Relaxed structures from a DFT study of these cases:
- interstitial S in CoAl (Pm-3m)
- a neutral Al vacancy in CoAl (Pm-3m)
- S trapped at a vacancy of Al in CoAl (Pm-3m)
- a neutral Co vacancy in CoAl (Pm-3m)
- S trapped at a vacancy of Co in CoAl (Pm-3m)
- S migration by the interstitial mechanism in CoAl (Pm-3m)

They can include metastable forms, forms that only their symmetry keeps from distorting, and reference structures, such as a clean host or a free molecule. Many lattices were held, and may come from another functional. Learned potentials proposed many of the starting structures, and made any amorphous part.

A supercell (54 Al, 54 Co and 1 S atoms), relaxed in r2SCAN:
109
Lattice="8.4637 0 8.4637 0 8.4637 8.4637 0 -8.4637 8.4637" pbc="T T T"
Co 0.004 -2.818 2.821
Co 0.076 0.018 2.821
Al 1.4 -1.464 4.291
Al 1.268 1.411 4.769
Co 5.627 -0.001 5.635
Co 2.838 -0.042 5.7
Co 2.838 2.865 5.7
Al 1.407 -4.223 7.022
Al 1.408 -1.419 7.084
Al 4.241 -1.416 7.066
Al 4.226 1.411 7.066
Al 1.406 4.241 7.084
Al 1.413 1.411 7.209
Co 2.827 5.624 8.45
Co 2.827 -2.803 8.45
Co 5.648 -2.803 8.463
Co 2.832 -0.005 8.494
Co 5.647 0.001 8.458
Co 2.832 2.827 8.495
Al 1.268 -7.053 9.337
Al 1.4 -4.178 9.815
Al 4.265 -4.172 9.836
Al 1.399 7 9.815
Al 1.408 -1.4 9.883
Al 4.243 -1.39 9.882
Al 7.067 -1.397 9.878
Al 1.403 1.411 9.903
Al 4.242 1.411 9.882
Al 7.059 1.411 9.852
Al 1.408 4.222 9.883
Al 4.242 4.211 9.882
S 1.925 -7.054 11.285
Co 0.076 -5.66 11.284
Co 5.612 -5.628 11.285
Co 2.885 -5.299 11.284
Co 0.004 -2.824 11.284
Co 2.832 -2.753 11.284
Co 5.66 -2.79 11.285
Co 2.825 0.012 11.285
Co 5.669 0.014 11.285
Co 2.825 2.809 11.285
Co 5.669 2.807 11.285
Co 2.832 5.574 11.284
Co 5.66 5.612 11.284
Co 2.886 8.12 11.284
Al 4.195 -7.053 12.696
Al 4.265 -4.172 12.733
Al 7.044 -4.225 12.682
Al 1.408 -1.401 12.686
Al 4.242 -1.39 12.687
Al 7.068 -1.397 12.691
Al 1.403 1.411 12.667
Al 4.243 1.41 12.688
Al 7.06 1.411 12.717
Al 1.407 4.221 12.686
Al 4.242 4.212 12.687
Al 7.068 4.219 12.691
Al 4.265 6.993 12.733
Al 1.399 -4.178 12.754
Co 5.626 -5.641 14.098
Co 2.827 -2.802 14.119
Co 5.648 -2.803 14.106
Co 8.449 -2.828 14.112
Co 2.832 -0.006 14.075
Co 5.648 0.001 14.112
Co 2.832 2.827 14.075
Co 5.648 2.82 14.111
Co 2.827 5.624 14.119
Co 5.648 5.624 14.105
Co 8.449 5.65 14.112
Co 8.406 -0.061 14.206
Co 8.405 2.883 14.206
Al 1.413 1.411 15.36
Al 7.032 -7.053 15.478
Al 4.241 -4.226 15.53
Al 7.026 -4.218 15.484
Al 1.407 -1.419 15.485
Al 4.241 -1.416 15.503
Al 7.027 -1.425 15.549
Al 4.226 1.411 15.503
Al 4.241 4.238 15.503
Al 7.026 4.246 15.549
Al 7.026 7.039 15.484
Al 7.033 1.411 15.555
Co 8.405 -5.581 16.827
Co 8.405 8.402 16.827
Co 5.648 -5.644 16.921
Co 5.648 -2.839 16.927
Co 8.449 -2.814 16.921
Co 2.838 -0.043 16.869
Co 5.627 -0.002 16.934
Co 5.627 2.822 16.934
Co 2.838 2.864 16.869
Co 8.449 5.635 16.921
Co 8.441 -0.008 16.965
Co 8.441 2.83 16.965
Al 7.068 -4.245 18.341
Al 4.265 -1.471 18.3
Al 4.196 1.41 18.337
Al 7.044 -1.418 18.35
Al 7.024 1.41 18.358
Al 7.044 4.239 18.351
Co 5.612 -0.014 19.748
Co 8.446 -0.002 19.749
Co 8.445 2.823 19.748
Al 7.044 -1.418 21.146
Al 7.024 1.411 21.139
Co 8.441 -0.008 22.532
Co 8.441 2.829 22.532

A supercell (53 Al, 54 Co and 1 S atoms), relaxed in r2SCAN:
108
Lattice="8.4637 0 8.4637 0 8.4637 8.4637 0 -8.4637 8.4637" pbc="T T T"
Co 0.063 0.062 2.884
Co 2.76 0.062 2.884
Co 0.062 2.76 2.883
Al 1.411 -1.492 4.232
S 1.411 1.41 4.234
Co 2.825 -2.823 5.646
Co 5.645 -0.003 5.646
Co 0.063 0.061 5.582
Co 2.759 0.063 5.58
Co 0.066 2.757 5.579
Co 2.761 2.759 5.582
Al 1.412 -1.405 7.048
Al 4.223 -1.401 7.044
Al 4.227 1.411 7.048
Al 1.412 4.226 7.048
Al 1.412 -4.231 7.054
Al 1.412 1.41 7.135
Co 0 -2.822 8.464
Co 2.823 -2.821 8.464
Co 5.644 -2.821 8.465
Co 2.825 -0.003 8.467
Co 5.643 -0.001 8.464
Co 2.825 2.824 8.467
Co 5.644 2.821 8.464
Co 0 5.642 8.464
Co 2.822 5.643 8.465
Al 1.411 -7.054 9.795
Al 1.412 -4.238 9.881
Al 4.223 -4.242 9.884
Al 1.411 -1.411 9.874
Al 4.236 -1.414 9.872
Al 7.064 -1.401 9.885
Al 1.411 1.41 9.888
Al 4.234 1.41 9.874
Al 7.06 1.41 9.88
Al 1.412 4.232 9.875
Al 4.236 4.235 9.872
Al 1.411 7.059 9.881
Co 2.759 -5.706 11.349
Co 2.825 -2.82 11.283
Co 5.644 -2.821 11.285
Co -0.001 -0.002 11.285
Co 2.824 -0.002 11.285
Co 5.642 -0.003 11.283
Co -0.001 2.822 11.285
Co 2.824 2.823 11.285
Co 5.642 2.824 11.283
Co 2.825 5.641 11.283
Co 5.644 5.642 11.285
Al 4.313 -7.054 12.696
Al 1.412 -4.152 12.696
Al 4.228 -4.237 12.696
Al 7.053 -4.231 12.696
Al 1.411 -1.398 12.696
Al 4.234 -1.411 12.696
Al 7.059 -1.405 12.696
Al 1.412 1.41 12.696
Al 4.22 1.41 12.696
Al 6.973 1.41 12.696
Al 1.411 4.218 12.696
Al 4.234 4.233 12.696
Al 7.06 4.226 12.697
Al 4.228 7.059 12.696
Co 5.645 -5.64 14.11
Co 8.463 -5.641 14.108
Co 2.825 -2.82 14.11
Co 5.644 -2.821 14.108
Co 8.462 -2.823 14.11
Co -0.001 -0.002 14.107
Co 2.824 -0.002 14.108
Co 5.642 -0.003 14.11
Co 2.824 2.823 14.108
Co 5.642 2.823 14.11
Co 5.644 5.642 14.108
Co 8.462 5.644 14.11
Al 7.053 -7.053 15.519
Al 4.223 -4.242 15.508
Al 7.051 -4.229 15.52
Al 1.411 -1.411 15.518
Al 4.236 -1.414 15.52
Al 7.064 -1.401 15.508
Al 1.411 1.41 15.505
Al 4.234 1.41 15.518
Al 7.06 1.41 15.512
Al 4.236 4.235 15.521
Al 7.064 4.221 15.508
Al 7.051 7.05 15.521
Co 8.462 -5.64 16.926
Co 5.644 -2.821 16.928
Co 2.825 -0.003 16.926
Co 5.643 -0.001 16.928
Co 8.462 -0.003 16.931
Co 2.825 2.824 16.926
Co 5.644 2.821 16.928
Co 8.462 2.824 16.931
Co 8.462 8.461 16.926
Al 7.064 -4.242 18.348
Al 4.223 -1.401 18.348
Al 7.051 -1.414 18.336
Al 4.227 1.411 18.345
Al 7.053 1.41 18.338
Al 7.051 4.235 18.336
Co 8.462 -2.82 19.746
Co 5.645 -0.003 19.746
Co 5.645 2.824 19.746
Co 8.462 5.641 19.746
Al 7.053 -1.412 21.16
Al 7.067 1.41 21.16

A supercell (54 Al, 53 Co and 1 S atoms), relaxed in r2SCAN:
108
Lattice="8.4637 0 8.4637 0 8.4637 8.4637 0 -8.4637 8.4637" pbc="T T T"
Co 0.001 -2.817 2.819
Co 2.818 0.001 2.819
Co 0.001 2.818 2.819
Co 0.001 0 2.862
Al 1.411 -1.41 4.24
Al 1.411 1.41 4.239
Co 0.001 -2.82 5.643
Co 2.822 -2.821 5.643
Co 2.821 0 5.643
Co 0.001 2.821 5.643
Co 2.822 2.821 5.643
Co 0.001 0 5.661
Al 1.41 -4.224 7.055
Al 1.409 -1.408 7.056
Al 4.225 -1.409 7.055
Al 1.409 1.409 7.056
Al 4.225 1.409 7.055
Al 1.41 4.225 7.055
Co 0.001 -5.604 8.464
Co 2.818 -5.646 8.464
Co 0.001 -2.802 8.464
Co 2.822 -2.821 8.464
Co 5.646 -2.818 8.464
Co 0.001 0 8.464
Co 2.804 0.001 8.464
Co 5.606 0 8.463
Co 0.001 2.803 8.464
Co 2.822 2.822 8.464
Co 5.646 2.818 8.464
Co 0 5.606 8.463
Co 2.818 5.646 8.464
Al 1.447 -7.016 9.91
Al 1.41 -4.224 9.873
Al 4.232 -4.232 9.871
Al 1.409 -1.408 9.872
Al 4.225 -1.409 9.873
Al 7.016 -1.448 9.912
Al 1.409 1.409 9.872
Al 4.225 1.409 9.873
Al 7.017 1.448 9.911
Al 1.41 4.225 9.873
Al 4.232 4.232 9.871
Al 1.448 7.017 9.911
Co 2.834 -5.63 11.298
Co 5.643 -5.642 11.284
Co 0.001 -2.82 11.284
Co 2.822 -2.821 11.284
Co 5.63 -2.834 11.299
Co 0.001 0 11.267
Co 2.821 0 11.284
Co 5.647 0 11.283
Co 0.001 2.821 11.284
Co 2.822 2.821 11.284
Co 5.63 2.834 11.298
Co 2.834 5.63 11.298
Al 4.232 -7.057 12.695
Al 1.407 -4.232 12.695
Al 4.232 -4.232 12.695
Al 7.058 -4.231 12.696
Al 1.411 -1.41 12.688
Al 4.232 -1.406 12.696
Al 7.054 -1.41 12.704
Al 1.411 1.41 12.688
Al 4.232 1.407 12.696
Al 7.054 1.41 12.703
Al 1.407 4.232 12.696
Al 4.232 4.232 12.695
Al 7.057 4.232 12.695
Al 4.232 7.057 12.695
Co 5.646 -8.463 14.108
Co 5.63 -5.629 14.093
Co 0.001 -2.818 14.108
Co 2.835 -2.834 14.093
Co 5.643 -2.821 14.107
Co 0 0 14.067
Co 2.818 0.001 14.108
Co 5.644 0 14.107
Co 0.001 2.818 14.108
Co 2.835 2.834 14.093
Co 5.643 2.821 14.107
Co 5.63 5.63 14.092
Al 7.016 -7.014 15.48
Al 4.232 -4.232 15.521
Al 7.055 -4.224 15.518
Al 1.45 -1.448 15.479
Al 4.24 -1.409 15.518
Al 7.056 -1.408 15.52
Al 1.449 1.449 15.48
Al 4.24 1.409 15.518
Al 7.056 1.409 15.52
Al 4.232 4.232 15.521
Al 7.055 4.225 15.518
Al 7.015 7.015 15.479
Co 5.643 -2.821 16.928
Co 2.86 0 16.927
Co 5.662 0 16.928
Co 5.643 2.822 16.927
S 8.462 8.459 16.923
Al 7.055 -4.224 18.337
Al 4.24 -1.409 18.337
Al 7.056 -1.408 18.335
Al 4.24 1.409 18.337
Al 7.056 1.409 18.335
Al 7.055 4.225 18.337
Co 5.643 -2.821 19.748
Co 5.644 0 19.748
Al 7.054 -1.41 21.152
Al 7.054 1.41 21.152
